Relaxed crystal structures

AlF3 (R-3c), relaxed in r2SCAN+rVV10:
{"group": "R-3c", "cell": {"a": 4.803, "c": 12.488}, "sites": [["Al", "6b", 0, 0, 0], ["F", "18e", 0.399, 0, 0.25]]}

AlF3 (P6/mmm), relaxed in r2SCAN+rVV10:
{"group": "P6/mmm", "cell": {"a": 6.937, "c": 3.592}, "sites": [["Al", "3f", 0.5, 0, 0], ["F", "3g", 0.5, 0, 0.5], ["F", "6l", 0.2106, 0.4212, 0]]}

LaAlF6 (R-3), relaxed in r2SCAN+rVV10:
{"group": "R-3", "cell": {"a": 6.839, "c": 6.619}, "sites": [["Al", "3a", 0, 0, 0], ["La", "3b", 0, 0, 0.5], ["F", "18f", 0.1563, 0.2348, 0.167]]}

AcAlF6 (R-3), relaxed in r2SCAN+rVV10:
{"group": "R-3", "cell": {"a": 6.978, "c": 6.766}, "sites": [["Al", "3a", 0, 0, 0], ["Ac", "3b", 0, 0, 0.5], ["F", "18f", 0.1521, 0.2323, 0.1625]]}

ScAlF6 (R-3), relaxed in r2SCAN+rVV10:
{"group": "R-3", "cell": {"a": 5.045, "c": 13.289}, "sites": [["Al", "3a", 0, 0, 0], ["Sc", "3b", 0, 0, 0.5], ["F", "18f", 0.2635, 0.3127, 0.0786]]}

YAlF6 (R-3), relaxed in r2SCAN+rVV10:
{"group": "R-3", "cell": {"a": 5.126, "c": 13.937}, "sites": [["Al", "3a", 0, 0, 0], ["Y", "3b", 0, 0, 0.5], ["F", "18f", 0.2746, 0.2964, 0.0753]]}

LaAlF6 (C2/m), relaxed in r2SCAN+rVV10:
{"group": "C2/m", "cell": {"a": 6.779, "b": 7.011, "c": 4.378, "beta": 115.54}, "sites": [["Al", "2a", 0, 0, 0], ["La", "2b", 0, 0.5, 0], ["F", "4i", 0.281, 0, 0.3648], ["F", "8j", 0.9128, 0.1786, 0.1925]]}

IrAl (Pm-3m), relaxed in r2SCAN+rVV10:
{"group": "Pm-3m", "cell": {"a": 2.986}, "sites": [["Al", "1a", 0, 0, 0], ["Ir", "1b", 0.5, 0.5, 0.5]]}
